Relaxed structures: P63mc GaN(10-10) on C2/c NdNbO4(110)

4 cells of GaN(10-10) on 2 of NdNbO4(110), with [0001] along [001]; the film is strained by +0.7% and −2.7% in the plane and +0.7% along its normal. The learned potential PET-MAD placed the film on the substrate, for up to three pairs of terminations. DFT then relaxed up to 6 Å on each side of the interface, with the rest of the substrate held and the rest of the film rigid, and the same atoms of each slab alone.

The interface (56 Ga, 56 N, 16 Nb, 16 Nd and 64 O atoms), relaxed in r2SCAN+rVV10:
208
Lattice="5.1568 0 0 0.4065 12.5322 0 0 0 51.84" pbc="T T F"
O 4.138 0.091 6.782
O 1.763 6.357 6.782
Nd 0.214 4.492 7.098
Nd 2.995 10.758 7.098
O 1.102 2.313 7.425
O 3.884 8.579 7.425
O 3.747 2.91 7.756
O 1.371 9.176 7.756
Nb 5.071 0.986 8.072
Nb 2.696 7.252 8.072
O 4.016 5.895 8.378
O 1.641 12.161 8.378
O 1.361 4.463 9.025
O 4.143 10.729 9.025
Nb 2.56 3.004 9.236
Nb 5.341 9.271 9.236
O 3.965 1.111 9.653
O 1.589 7.377 9.653
O 1.43 1.789 10.167
O 4.212 8.055 10.167
O 3.68 3.745 10.515
O 1.305 10.011 10.515
Nd 5.081 5.798 10.589
Nd 2.706 12.064 10.589
Nd 4.884 2.151 11.93
Nd 2.509 8.417 11.93
O 1.12 4.173 11.986
O 3.902 10.439 11.986
O 3.446 6.158 12.412
O 1.071 12.424 12.412
O 3.243 0.552 12.73
O 0.867 6.818 12.73
Nb 2.305 4.854 13.234
Nb 5.087 11.12 13.234
O 3.49 3.452 13.478
O 1.115 9.718 13.478
O 0.917 2.12 14.019
O 3.699 8.386 14.019
Nb 2.102 0.719 14.263
Nb 4.884 6.985 14.263
O 1.165 5.021 14.767
O 3.946 11.287 14.767
O 3.743 5.681 15.086
O 1.368 11.947 15.086
O 3.287 1.4 15.512
O 0.912 7.666 15.512
Nd 4.681 3.421 15.567
Nd 2.305 9.687 15.567
Nd 2.102 6.05 16.836
Nd 4.884 12.316 16.836
O 0.714 1.805 16.891
O 3.495 8.071 16.891
O 3.039 3.79 17.318
O 0.664 10.056 17.318
O 0.461 4.45 17.636
O 3.243 10.716 17.636
Nb 1.899 2.486 18.14
Nb 4.681 8.752 18.14
O 3.084 1.085 18.384
O 0.709 7.351 18.384
O 3.292 6.019 18.925
O 0.917 12.285 18.925
Nb 4.477 4.617 19.169
Nb 2.102 10.883 19.169
O 0.758 2.653 19.673
O 3.54 8.919 19.673
O 3.337 3.313 19.991
O 0.962 9.579 19.991
O 3.281 11.55 20.412
Nd 4.288 1.042 20.474
O 0.455 5.269 20.514
Nd 1.883 7.346 20.503
O 3.089 5.644 21.62
Nd 1.814 3.67 21.742
Nd 4.387 9.933 21.764
O 2.446 1.373 21.899
O 5.169 7.644 22.001
O 0.55 11.984 22.015
O 0.106 2.122 22.664
O 2.385 8.73 22.683
Nb 4.493 6.092 22.78
Nb 1.454 0.282 23.067
O 2.938 11.333 23.3
O 0.838 5.108 23.364
O 3.455 3.868 23.731
O 5.055 9.618 24.02
O 3.611 6.72 24.228
Nb 4.475 2.387 24.34
Nb 1.501 8.771 24.325
O 3.048 1.216 24.547
O 0.445 0.458 24.765
Nd 2.343 5.166 25.311
Nd 4.114 11.5 25.255
O 1.123 7.248 25.424
O 0.641 3.269 25.475
O 1.929 10.032 25.664
N 3.615 3.711 27.193
N 3.803 6.753 27.233
N 3.732 0.491 27.308
Ga 0.343 3.633 27.31
Ga 0.507 6.92 27.26
N 4.174 10.002 27.282
Ga 0.907 9.951 27.374
Ga 0.417 0.556 27.498
N 1.205 5.248 28.029
Ga 3.067 2.127 28.091
Ga 3.362 8.391 28.063
N 1.133 2.124 28.209
Ga 3.182 5.271 28.237
N 1.415 8.349 28.212
N 1.582 11.525 28.241
Ga 3.521 11.494 28.291
N 3.724 2.116 29.991
N 3.837 5.234 30.047
Ga 0.619 5.267 29.976
Ga 0.741 8.383 30.028
N 3.96 8.375 29.989
Ga 0.504 2.132 30.061
Ga 0.868 11.515 30.09
N 4.095 11.507 30.112
N 1.21 3.695 30.943
N 1.323 6.793 30.948
Ga 3.272 6.84 30.948
N 1.13 0.557 30.975
Ga 3.072 0.579 30.965
Ga 3.157 3.681 30.959
N 1.449 9.925 30.975
Ga 3.391 9.926 30.965
N 3.701 0.544 32.792
Ga 0.489 0.555 32.799
Ga 0.59 3.688 32.799
N 3.803 3.677 32.792
Ga 0.692 6.821 32.799
N 3.904 6.81 32.792
N 4.006 9.944 32.792
Ga 0.793 9.954 32.799
N 1.174 2.109 33.74
Ga 3.118 2.124 33.734
N 1.276 5.242 33.74
Ga 3.22 5.257 33.734
N 1.377 8.375 33.74
Ga 3.321 8.39 33.734
N 1.479 11.508 33.74
Ga 3.423 11.523 33.734
Ga 0.539 2.121 35.575
N 3.752 2.111 35.569
N 3.853 5.244 35.569
Ga 0.641 5.255 35.575
Ga 0.743 8.388 35.575
N 3.955 8.377 35.569
Ga 0.844 11.521 35.575
N 4.057 11.51 35.569
N 1.123 0.543 36.517
Ga 3.067 0.557 36.51
N 1.225 3.676 36.517
Ga 3.169 3.69 36.51
N 1.326 6.809 36.517
Ga 3.271 6.823 36.51
N 1.428 9.942 36.517
Ga 3.372 9.956 36.51
N 3.701 0.544 38.345
N 3.803 3.677 38.345
N 3.904 6.81 38.345
N 4.006 9.944 38.345
Ga 0.489 0.555 38.351
Ga 0.59 3.688 38.351
Ga 0.692 6.821 38.351
Ga 0.793 9.954 38.351
N 1.174 2.109 39.293
Ga 3.118 2.124 39.287
N 1.276 5.242 39.293
Ga 3.22 5.257 39.287
N 1.377 8.375 39.293
Ga 3.321 8.39 39.287
N 1.479 11.508 39.293
Ga 3.423 11.523 39.287
Ga 0.554 2.123 41.137
N 3.762 2.107 41.119
N 3.864 5.24 41.119
Ga 0.656 5.256 41.137
Ga 0.757 8.39 41.137
N 3.966 8.373 41.119
Ga 0.859 11.523 41.137
N 4.067 11.506 41.119
Ga 3.049 0.556 42.006
Ga 3.151 3.689 42.006
Ga 3.253 6.822 42.006
Ga 3.354 9.955 42.006
N 1.118 0.543 42.069
N 1.22 3.676 42.069
N 1.321 6.809 42.069
N 1.423 9.943 42.069
N 3.725 0.534 43.897
N 3.826 3.667 43.897
N 3.928 6.8 43.897
N 4.03 9.933 43.897
Ga 0.504 0.56 43.984
Ga 0.605 3.693 43.984
Ga 0.707 6.826 43.984
Ga 0.809 9.959 43.984
Ga 2.951 2.123 44.544
Ga 3.052 5.256 44.544
Ga 3.154 8.389 44.544
Ga 3.255 11.523 44.544
N 1.166 2.11 44.827
N 1.268 5.243 44.827
N 1.369 8.376 44.827
N 1.471 11.509 44.827

The strained slab of P63mc GaN(10-10) alone (56 Ga and 56 N atoms), relaxed in r2SCAN+rVV10:
112
Lattice="5.1568 0 0 0.4065 12.5322 0 0 0 30.72" pbc="T T F"
N 3.657 0.536 6.579
N 3.758 3.67 6.579
N 3.86 6.803 6.579
N 3.962 9.935 6.579
Ga 0.286 0.546 6.844
Ga 0.388 3.679 6.844
Ga 0.489 6.812 6.844
Ga 0.591 9.945 6.844
Ga 3.096 2.119 7.411
Ga 3.198 5.252 7.411
Ga 3.299 8.385 7.411
Ga 3.401 11.518 7.411
N 1.159 2.09 7.503
N 1.261 5.223 7.503
N 1.363 8.357 7.503
N 1.464 11.49 7.503
N 3.709 2.102 9.336
N 3.811 5.235 9.336
N 3.913 8.368 9.336
N 4.014 11.501 9.336
Ga 0.482 2.113 9.39
Ga 0.584 5.246 9.39
Ga 0.685 8.379 9.39
Ga 0.787 11.512 9.39
N 1.092 0.531 10.284
Ga 3.041 0.55 10.263
N 1.193 3.664 10.284
Ga 3.142 3.683 10.263
N 1.295 6.797 10.284
Ga 3.244 6.816 10.263
N 1.397 9.93 10.284
Ga 3.346 9.949 10.263
Ga 0.449 0.546 12.117
N 3.661 0.536 12.111
Ga 0.55 3.679 12.117
N 3.763 3.669 12.111
Ga 0.652 6.812 12.117
N 3.865 6.802 12.111
Ga 0.754 9.945 12.117
N 3.966 9.935 12.111
N 1.134 2.1 13.059
Ga 3.079 2.115 13.053
N 1.236 5.234 13.059
Ga 3.18 5.248 13.053
N 1.337 8.367 13.059
Ga 3.282 8.381 13.053
N 1.439 11.5 13.059
Ga 3.383 11.514 13.053
Ga 0.5 2.113 14.893
N 3.712 2.102 14.887
Ga 0.601 5.246 14.893
N 3.814 5.235 14.887
Ga 0.703 8.379 14.893
N 3.915 8.368 14.887
Ga 0.804 11.512 14.893
N 4.017 11.501 14.887
N 1.084 0.534 15.835
Ga 3.028 0.548 15.829
N 1.185 3.667 15.835
Ga 3.129 3.682 15.829
N 1.287 6.8 15.835
Ga 3.231 6.815 15.829
N 1.388 9.933 15.835
Ga 3.333 9.948 15.829
Ga 0.449 0.546 17.669
N 3.661 0.536 17.663
Ga 0.55 3.679 17.669
N 3.763 3.669 17.663
Ga 0.652 6.812 17.669
N 3.865 6.802 17.663
Ga 0.754 9.945 17.669
N 3.966 9.935 17.663
N 1.134 2.1 18.611
Ga 3.079 2.115 18.605
N 1.236 5.234 18.611
Ga 3.18 5.248 18.605
N 1.337 8.367 18.611
Ga 3.282 8.381 18.605
N 1.439 11.5 18.611
Ga 3.383 11.514 18.605
N 3.723 2.098 20.438
N 3.824 5.231 20.438
N 3.926 8.364 20.438
N 4.027 11.497 20.438
Ga 0.515 2.115 20.456
Ga 0.616 5.248 20.456
Ga 0.718 8.381 20.456
Ga 0.819 11.514 20.456
Ga 3.01 0.547 21.325
Ga 3.111 3.68 21.325
Ga 3.213 6.813 21.325
Ga 3.315 9.946 21.325
N 1.079 0.535 21.388
N 1.18 3.668 21.388
N 1.282 6.801 21.388
N 1.383 9.934 21.388
N 3.685 0.525 23.215
N 3.787 3.659 23.215
N 3.888 6.792 23.215
N 3.99 9.925 23.215
Ga 0.464 0.551 23.303
Ga 0.566 3.684 23.303
Ga 0.667 6.817 23.303
Ga 0.769 9.95 23.303
Ga 2.911 2.115 23.863
Ga 3.012 5.248 23.863
Ga 3.114 8.381 23.863
Ga 3.216 11.514 23.863
N 1.126 2.101 24.146
N 1.228 5.234 24.146
N 1.329 8.367 24.146
N 1.431 11.5 24.146
